Relaxed structures: I41/a CaWO4(001) on P63/mmc Li3P(0001)

3 cells of CaWO4(001) on 5 of Li3P(0001), with [110] along [1-100]; the film is strained by −1.0% and −4.7% in the plane and +2.3% along its normal. The learned potential PET-MAD placed the film on the substrate, for up to three pairs of terminations. DFT then relaxed up to 6 Å on each side of the interface, with the rest of the substrate held and the rest of the film rigid, and the same atoms of each slab alone.

The interface (21 Ca, 90 Li, 84 O, 30 P and 21 W atoms), relaxed in r2SCAN+rVV10:
246
Lattice="0 7.3111 0 -10.5526 -3.6555 0 0 0 56" pbc="T T F"
Li -8.441 -2.435 6.942
Li -10.551 1.22 6.942
Li -6.33 1.22 6.942
Li -2.109 1.22 6.942
Li -4.22 4.876 6.942
P -6.332 -1.218 8.076
P -8.443 2.437 8.076
P -4.222 2.437 8.076
P -0.001 2.437 8.076
P -2.111 6.093 8.076
Li -8.443 0 8.189
Li -4.221 0 8.189
Li 0 0 8.189
Li -6.332 3.655 8.189
Li -2.111 3.655 8.189
Li -8.444 -2.437 9.365
Li -6.333 1.218 9.365
Li -2.112 1.218 9.365
Li -4.223 4.874 9.365
Li -0.002 4.874 9.365
Li -6.334 -1.218 10.601
Li -8.444 2.437 10.601
Li -4.223 2.437 10.601
Li -0.002 2.437 10.601
Li -2.113 6.093 10.601
P -8.442 -2.437 11.839
Li -8.442 0 11.839
Li -4.221 0 11.839
Li 0 0 11.839
P -6.332 1.219 11.839
P -2.111 1.219 11.839
Li -6.332 3.656 11.839
Li -2.111 3.656 11.839
P -4.221 4.874 11.839
P 0 4.874 11.839
Li -6.332 -1.218 13.09
Li -8.442 2.437 13.09
Li -4.221 2.437 13.09
Li 0 2.437 13.09
Li -2.111 6.093 13.09
Li -8.442 -2.437 14.355
Li -6.332 1.219 14.355
Li -2.111 1.219 14.355
Li -4.221 4.874 14.355
Li 0 4.874 14.355
P -6.332 -1.218 15.606
Li -8.442 0 15.606
Li -4.221 0 15.606
Li 0 0 15.606
P -8.442 2.437 15.606
P -4.221 2.437 15.606
P 0 2.437 15.606
Li -6.332 3.656 15.606
Li -2.111 3.656 15.606
P -2.111 6.093 15.606
Li -8.442 -2.437 16.857
Li -6.332 1.219 16.857
Li -2.111 1.219 16.857
Li -4.221 4.874 16.857
Li 0 4.874 16.857
Li -6.332 -1.218 18.122
Li -8.442 2.437 18.122
Li -4.221 2.437 18.122
Li 0 2.437 18.122
Li -2.111 6.093 18.122
P -8.442 -2.437 19.373
Li -8.442 0 19.373
Li -4.221 0 19.373
Li 0 0 19.373
P -6.332 1.219 19.373
P -2.111 1.219 19.373
Li -6.332 3.656 19.373
Li -2.111 3.656 19.373
P -4.221 4.874 19.373
P 0 4.874 19.373
Li -6.332 -1.218 20.624
Li -8.442 2.437 20.624
Li -4.221 2.437 20.624
Li 0 2.437 20.624
Li -2.111 6.093 20.624
Li -8.442 -2.437 21.889
Li -6.332 1.219 21.889
Li -2.111 1.219 21.889
Li -4.221 4.874 21.889
Li 0 4.874 21.889
P -10.547 -1.22 23.096
Li -8.439 0.004 23.123
P -8.417 2.435 23.097
Li -2.1 3.649 23.121
Li -10.528 3.654 23.135
Li -6.313 3.654 23.127
P -6.309 -1.219 23.16
Li -4.207 -0.021 23.185
P -4.208 2.421 23.196
P -2.103 6.086 23.163
Li -8.368 -2.394 24.334
Li -6.366 1.23 24.408
Li -2.019 1.228 24.397
Li -0.028 4.898 24.356
Li -4.181 4.75 24.495
Li -10.493 -1.193 25.584
Li -8.502 2.505 25.572
Li -6.15 -1.113 25.713
Li -4.163 2.049 25.711
Li -2.184 6.196 25.712
Li -8.402 0.061 26.678
Li -10.501 -3.607 26.754
P -8.427 -2.413 26.758
P -10.474 1.263 26.808
Li -6.27 3.663 26.764
Li -2.075 3.666 26.869
P -6.292 1.186 27.032
P -2.032 1.222 27.006
P -4.19 4.881 27.221
Li -4.149 -0.036 27.643
Li -10.449 -1.046 28.005
Li -8.279 2.642 28.011
Li -6.657 -1.253 28.104
Li -4.256 2.542 28.079
Li -1.804 6.096 28.122
O -7.627 -1.338 29.828
O -3.748 -0.201 29.755
O -7.51 3.099 29.791
O -0.301 2.971 29.851
O -1.039 5.806 29.86
O -4.293 2.571 29.958
Ca -3.976 4.836 30.451
Ca -0.588 0.745 30.68
Ca -7.54 0.879 30.676
W -7.547 4.523 30.846
W -4.044 1.102 30.912
W -0.581 4.407 30.857
O -9.587 1.228 31.649
O -5.559 0.559 31.727
O -5.981 4.736 31.703
O -9.088 -2.995 31.757
O -2.484 1.217 31.798
O -2.106 4.144 31.758
O -3.687 -1.188 32.615
O -7.877 -0.7 32.618
O -7.243 2.457 32.617
O -0.175 2.552 32.612
O -0.87 6.579 32.639
O -4.391 2.795 32.669
Ca -5.787 -0.983 33.58
Ca -9.328 2.695 33.586
Ca -2.283 2.702 33.627
W -9.299 -0.957 33.662
W -5.831 2.662 33.69
W -2.29 6.351 33.686
O -9.079 -2.469 34.603
O -9.559 0.542 34.611
O -2.545 0.541 34.636
O -5.599 1.163 34.648
O -6.051 4.19 34.608
O -2.042 4.844 34.63
O -4.319 -1.283 35.446
O -7.3 -0.655 35.441
O -7.837 2.373 35.446
O -0.802 2.373 35.446
O -3.783 3.001 35.441
O -0.265 6.656 35.441
W -7.565 0.858 36.378
W -0.53 0.858 36.378
W -4.048 4.513 36.378
Ca -4.046 0.858 36.488
Ca -7.564 4.513 36.488
Ca -0.529 4.513 36.488
O -9.704 -2.454 37.437
O -8.939 0.506 37.441
O -1.904 0.506 37.441
O -6.187 1.202 37.437
O -5.422 4.162 37.441
O -2.669 4.857 37.437
O -7.179 -1.321 38.383
O -4.428 -0.624 38.387
O -3.662 2.335 38.383
O -7.945 3.031 38.387
O -0.91 3.031 38.387
O -0.144 5.99 38.383
Ca -9.322 -0.97 39.337
Ca -5.804 2.685 39.337
Ca -2.287 6.341 39.337
W -5.805 -0.969 39.447
W -9.323 2.687 39.447
W -2.288 2.687 39.447
O -9.596 -3.111 40.379
O -6.078 0.545 40.379
O -9.059 1.172 40.381
O -2.023 1.172 40.381
O -2.561 4.2 40.379
O -5.541 4.828 40.381
O -7.837 -1.283 41.205
O -3.783 -0.655 41.2
O -4.319 2.373 41.205
O -7.3 3.001 41.2
O -0.265 3.001 41.2
O -0.802 6.028 41.205
W -4.048 0.858 42.137
W -7.565 4.513 42.137
W -0.53 4.513 42.137
Ca -7.564 0.858 42.247
Ca -0.529 0.858 42.247
Ca -4.046 4.513 42.247
O -5.422 0.506 43.2
O -9.704 1.202 43.196
O -2.669 1.202 43.196
O -8.939 4.162 43.2
O -1.904 4.162 43.2
O -6.187 4.857 43.196
O -7.928 -0.643 44.184
O -7.199 2.353 44.181
O -0.164 2.353 44.181
O -4.41 3.013 44.184
O -3.681 6.009 44.181
O -0.893 6.668 44.184
Ca -5.806 -0.974 45.133
Ca -9.324 2.681 45.133
Ca -2.289 2.681 45.133
W -9.323 -0.972 45.225
W -5.806 2.683 45.225
W -2.288 6.339 45.225
O -9.06 -2.508 46.12
O -9.605 0.561 46.119
O -2.57 0.561 46.119
O -5.542 1.148 46.12
O -6.088 4.217 46.119
O -2.025 4.803 46.12
O -4.282 -1.25 47.041
O -7.354 -0.698 47.034
O -7.799 2.405 47.041
O -0.764 2.405 47.041
O -3.836 2.958 47.034
O -0.318 6.613 47.034
W -7.577 0.852 47.944
W -0.541 0.852 47.944
W -4.059 4.507 47.944
Ca -4.058 0.852 47.95
Ca -7.575 4.508 47.95
Ca -0.54 4.508 47.95
O -9.673 -2.633 48.966
O -8.998 0.683 48.968
O -1.962 0.684 48.968
O -6.155 1.022 48.966
O -5.48 4.339 48.968
O -2.638 4.678 48.966

The strained slab of I41/a CaWO4(001) alone (21 Ca, 84 O and 21 W atoms), relaxed in r2SCAN+rVV10:
126
Lattice="0 7.3111 0 -10.5526 -3.6555 0 0 0 33.6" pbc="T T F"
O -7.724 -1.36 7.208
O -3.753 -0.583 7.208
O -4.207 2.296 7.208
O -7.27 3.073 7.208
O -0.235 3.073 7.208
O -0.689 5.951 7.208
Ca -7.495 0.856 8.189
W -3.978 0.857 8.204
Ca -0.46 0.856 8.189
W -7.496 4.512 8.204
Ca -3.977 4.512 8.189
W -0.461 4.512 8.204
O -9.001 -3.106 9.144
O -5.483 0.55 9.144
O -9.507 1.164 9.141
O -2.471 1.164 9.141
O -1.966 4.205 9.144
O -5.989 4.819 9.141
O -3.634 -1.229 10.078
O -7.838 -0.714 10.077
O -7.152 2.427 10.078
O -0.117 2.427 10.078
O -4.321 2.941 10.077
O -0.803 6.597 10.077
Ca -5.737 -0.972 11.028
Ca -9.254 2.684 11.028
Ca -2.219 2.684 11.028
W -9.254 -0.972 11.122
W -5.736 2.684 11.122
W -2.219 6.339 11.122
O -8.996 -2.48 12.059
O -9.517 0.537 12.057
O -2.482 0.537 12.057
O -5.479 1.175 12.059
O -5.999 4.192 12.057
O -1.961 4.831 12.059
O -4.249 -1.286 12.895
O -7.23 -0.658 12.889
O -7.767 2.37 12.895
O -0.732 2.37 12.895
O -3.713 2.998 12.889
O -0.195 6.653 12.889
W -7.495 0.855 13.826
W -0.46 0.855 13.826
W -3.977 4.51 13.826
Ca -3.976 0.855 13.936
Ca -7.494 4.511 13.936
Ca -0.459 4.511 13.936
O -9.634 -2.457 14.886
O -8.869 0.503 14.889
O -1.834 0.503 14.889
O -6.117 1.199 14.886
O -5.352 4.159 14.889
O -2.599 4.855 14.886
O -7.109 -1.323 15.832
O -4.357 -0.627 15.835
O -3.591 2.332 15.832
O -7.875 3.028 15.835
O -0.84 3.028 15.835
O -0.074 5.988 15.832
Ca -9.252 -0.973 16.785
Ca -5.734 2.682 16.785
Ca -2.217 6.338 16.785
W -5.735 -0.972 16.895
W -9.253 2.684 16.895
W -2.218 2.684 16.895
O -9.526 -3.113 17.828
O -6.008 0.542 17.828
O -8.989 1.17 17.829
O -1.953 1.17 17.829
O -2.491 4.198 17.828
O -5.471 4.825 17.829
O -3.713 -0.658 18.648
O -7.23 2.998 18.648
O -0.195 2.998 18.648
O -7.767 -1.286 18.654
O -4.249 2.37 18.654
O -0.732 6.025 18.654
W -3.977 0.855 19.585
W -7.495 4.51 19.585
W -0.46 4.51 19.585
Ca -7.494 0.855 19.695
Ca -0.459 0.855 19.695
Ca -3.976 4.511 19.695
O -5.352 0.503 20.648
O -9.634 1.199 20.645
O -2.599 1.199 20.645
O -8.869 4.159 20.648
O -1.834 4.159 20.648
O -6.117 4.855 20.645
O -7.858 -0.646 21.632
O -7.129 2.35 21.63
O -0.093 2.35 21.63
O -4.34 3.01 21.632
O -3.611 6.006 21.63
O -0.823 6.665 21.632
Ca -5.736 -0.977 22.581
Ca -9.254 2.679 22.581
Ca -2.219 2.679 22.581
W -9.253 -0.975 22.673
W -5.735 2.68 22.673
W -2.218 6.336 22.673
O -8.99 -2.51 23.568
O -9.535 0.558 23.567
O -2.5 0.558 23.567
O -5.472 1.145 23.568
O -6.018 4.214 23.567
O -1.955 4.801 23.568
O -4.212 -1.253 24.489
O -7.283 -0.701 24.482
O -7.729 2.403 24.489
O -0.694 2.403 24.489
O -3.766 2.955 24.482
O -0.248 6.61 24.482
W -7.507 0.849 25.392
Ca -3.987 0.85 25.398
W -0.471 0.849 25.392
Ca -7.505 4.505 25.398
W -3.989 4.504 25.392
Ca -0.47 4.505 25.398
O -9.603 -2.636 26.414
O -8.927 0.681 26.416
O -1.892 0.681 26.416
O -6.085 1.019 26.414
O -5.41 4.336 26.416
O -2.568 4.675 26.414
